Relaxed surfaces of MgAlSi (Pnma)

Miller indices refer to the conventional cell with roughly a = 6.7 Å, b = 4.0 Å, c = 8.1 Å. A slab's termination, or an adsorbate's site, needn't be the most stable one. Unless it was free, the lattice is the bulk crystal's, which may come from another functional.

A (001) slab (8 Al, 8 Mg and 8 Si atoms), relaxed in r2SCAN:
24
Lattice="3.9982 0 0 0 6.5659 0 0 0 29.1151" pbc="T T F"
Mg 2.999 6.389 7.364
Si 1 1.708 7.712
Al 1 4.228 7.956
Al 2.999 2.318 9.11
Si 2.999 4.824 9.621
Mg 1 0.17 9.977
Mg 1 3.564 11.205
Si 2.999 1.577 11.598
Al 2.999 5.633 12.066
Al 1 0.92 13.051
Si 1 5.01 13.597
Mg 2.999 3.056 13.933
Mg 2.999 6.339 15.182
Si 1 1.727 15.519
Al 1 4.203 16.064
Al 2.999 2.35 17.049
Si 2.999 4.86 17.517
Mg 1 0.281 17.91
Mg 1 3.453 19.138
Si 2.999 1.541 19.494
Al 2.999 5.601 20.005
Al 1 0.945 21.159
Si 1 4.991 21.404
Mg 2.999 3.106 21.751

A (112) slab (20 Al, 20 Mg and 20 Si atoms), relaxed in r2SCAN:
60
Lattice="7.6875 0 0 -3.5286 10.5212 0 0 0 26.0322" pbc="T T F"
Si 2.33 2.21 7.186
Si -0.627 4.929 7.289
Al 0.965 6.899 7.345
Mg 4.459 4.064 7.563
Mg -0.438 2.021 7.716
Mg 3.064 9.243 7.677
Al -1.871 10.302 7.753
Al 4.5 1.04 7.868
Mg -1.925 7.219 8.112
Al 1.532 4.273 8.446
Si 3.146 6.359 8.406
Si 0.3 9.087 8.432
Al -1.011 4.677 9.765
Si 5.098 2.603 9.898
Si -3.384 10.484 9.862
Mg 2.377 1.855 9.989
Mg 1.011 6.959 10.281
Al 3.841 7.964 10.34
Al -1.257 9.272 10.485
Mg 1.638 10.292 10.56
Mg 3.789 4.894 10.745
Si 1.104 4.131 11.041
Al -0.467 2.085 11.125
Si -1.699 6.806 11.062
Si 3.016 0.362 12.374
Al 4.612 2.383 12.388
Si 2.292 8.191 12.376
Mg -3.216 10.104 12.682
Mg -1.041 4.685 12.869
Al 1.812 5.725 12.958
Al 4.426 7.013 13.074
Mg -0.408 8.053 13.163
Mg 1.767 2.634 13.35
Al 1.626 10.355 13.644
Si 6.751 1.855 13.658
Si 3.946 4.547 13.656
Al 2.546 0.131 14.907
Si 0.25 5.932 14.971
Si -2.553 8.607 14.991
Mg 2.449 7.844 15.287
Mg 4.6 2.446 15.472
Al -0.192 3.466 15.547
Al 2.398 4.774 15.692
Mg 5.227 5.779 15.751
Mg 7.39 0.362 16.043
Si 1.14 10.135 16.134
Si 1.935 2.254 16.17
Al -0.438 8.061 16.267
Si 5.939 3.651 17.601
Si 3.092 6.379 17.626
Al 4.706 8.465 17.586
Mg 0.476 5.519 17.92
Al 5.267 1.177 18.165
Mg 2.518 0.196 18.316
Al 0.422 2.436 18.279
Mg 3.174 3.495 18.355
Mg 1.779 8.674 18.469
Al 5.273 5.839 18.687
Si -0.822 7.809 18.744
Si 7.437 0.007 18.846

A (210) slab (20 Al, 20 Mg and 20 Si atoms), relaxed in r2SCAN:
60
Lattice="8.0032 0 0 0 10.3467 0 0 0 25.8246" pbc="T T F"
Si 2.905 2.578 7.049
Si 1.097 7.751 7.049
Mg 1.401 4.952 7.406
Mg 2.601 10.125 7.406
Al 0.483 1.95 7.749
Al 3.518 7.123 7.749
Al 4.391 4.56 7.822
Al 7.614 9.733 7.822
Mg 5.267 1.596 8.157
Mg 6.738 6.769 8.157
Si 6.965 3.944 8.393
Si 5.04 9.118 8.393
Si 0.981 0.376 9.795
Mg 2.641 2.751 9.799
Si 3.02 5.549 9.795
Mg 1.36 7.925 9.799
Al 0.498 5.015 10.267
Al 3.504 10.188 10.267
Al 7.445 2.344 10.395
Al 4.56 7.517 10.395
Mg 5.357 4.566 10.811
Mg 6.648 9.739 10.811
Si 4.98 1.785 11.046
Si 7.025 6.959 11.046
Si 0.934 3.44 12.206
Si 3.068 8.613 12.206
Mg 1.382 0.64 12.48
Mg 2.619 5.813 12.48
Al 3.43 2.895 12.814
Al 0.571 8.068 12.814
Al 4.573 0.195 13.011
Al 7.432 5.369 13.011
Mg 6.621 2.45 13.344
Mg 5.384 7.623 13.344
Si 4.936 4.824 13.619
Si 7.069 9.997 13.619
Si 3.023 1.305 14.779
Si 0.978 6.478 14.779
Mg 1.355 3.697 15.014
Mg 2.646 8.871 15.014
Al 0.558 0.746 15.429
Al 3.444 5.92 15.429
Al 4.499 3.249 15.558
Al 7.505 8.422 15.558
Mg 5.362 0.339 16.025
Si 7.022 2.714 16.029
Mg 6.643 5.512 16.025
Si 4.983 7.887 16.029
Si 2.963 4.319 17.432
Si 1.038 9.492 17.432
Mg 2.736 1.494 17.667
Mg 1.265 6.668 17.667
Al 0.39 3.703 18.002
Al 3.612 8.877 18.002
Al 7.52 1.14 18.076
Al 4.485 6.313 18.076
Mg 5.402 3.311 18.418
Mg 6.602 8.485 18.418
Si 5.098 0.512 18.776
Si 6.907 5.685 18.776

A (101) slab (12 Al, 12 Mg and 12 Si atoms), relaxed in r2SCAN:
36
Lattice="3.9982 0 0 0 10.3519 0 0 0 28.1643" pbc="T T F"
Si 1 7.734 7.185
Mg 2.999 9.787 7.227
Mg 1 4.999 7.488
Al 2.999 2.784 7.79
Si 1 1.15 8.252
Al 2.999 7.096 8.609
Al 1 9.098 9.352
Si 2.999 4.706 9.65
Al 1 3.122 9.939
Mg 2.999 0.795 10.352
Si 2.999 8.399 10.84
Mg 1 6.267 10.891
Si 1 1.815 12.198
Mg 2.999 3.933 12.262
Mg 1 9.409 12.543
Al 2.999 7.053 13.041
Si 1 5.49 13.533
Al 2.999 1.102 13.693
Al 1 3.062 14.471
Si 2.999 9.026 14.631
Al 1 7.463 15.124
Mg 2.999 5.108 15.621
Mg 1 0.232 15.903
Si 2.999 2.349 15.967
Si 1 6.118 17.325
Mg 2.999 8.249 17.274
Mg 1 3.369 17.812
Al 2.999 1.043 18.225
Si 1 9.81 18.515
Al 2.999 5.418 18.813
Al 1 7.42 19.555
Si 2.999 3.015 19.912
Al 1 1.38 20.374
Mg 2.999 9.518 20.676
Mg 1 4.73 20.937
Si 2.999 6.783 20.979

A (013) slab (20 Al, 20 Mg and 20 Si atoms), relaxed in r2SCAN:
60
Lattice="6.5659 0 0 0 14.4194 0 0 0 24.2039" pbc="T T F"
Mg 3.004 6.067 7.251
Mg 0.279 13.276 7.251
Si 1.506 1.464 7.53
Si 1.777 8.673 7.53
Al 0.975 4.014 7.577
Al 2.308 11.224 7.577
Al 5.571 1.674 7.831
Al 4.278 8.884 7.831
Si 5.026 4.26 7.935
Si 4.823 11.47 7.935
Mg 6.343 6.821 8.015
Mg 3.506 14.031 8.015
Mg 3.122 2.756 9.272
Mg 0.161 9.966 9.272
Si 1.786 5.303 9.723
Si 1.497 12.513 9.723
Al 0.888 0.599 9.806
Al 2.395 7.808 9.806
Al 4.299 5.537 10.02
Al 5.549 12.747 10.02
Si 4.936 0.808 10.215
Si 4.913 8.018 10.215
Mg 6.342 3.421 10.329
Mg 3.507 10.631 10.329
Mg 0.271 6.591 11.58
Mg 3.012 13.801 11.58
Si 1.67 1.999 11.845
Si 1.613 9.208 11.845
Al 2.389 4.458 12.006
Al 0.894 11.668 12.006
Al 4.177 2.194 12.198
Al 5.672 9.403 12.198
Si 4.896 4.653 12.359
Si 4.953 11.863 12.359
Mg 6.295 0.06 12.624
Mg 3.554 7.27 12.624
Mg 0.224 3.23 13.875
Mg 3.059 10.44 13.875
Si 1.63 5.843 13.989
Si 1.653 13.053 13.989
Al 2.266 1.114 14.184
Al 1.016 8.324 14.184
Al 5.678 6.053 14.398
Al 4.171 13.263 14.398
Si 4.78 1.349 14.481
Si 5.069 8.558 14.481
Mg 3.444 3.895 14.932
Mg 6.405 11.105 14.932
Mg 3.06 7.04 16.189
Mg 0.223 14.25 16.189
Si 1.54 2.391 16.269
Si 1.743 9.601 16.269
Al 0.995 4.978 16.373
Al 2.288 12.187 16.373
Al 5.591 2.637 16.627
Al 4.258 9.847 16.627
Si 5.06 5.188 16.674
Si 4.788 12.398 16.674
Mg 3.562 0.585 16.953
Mg 6.287 7.795 16.953
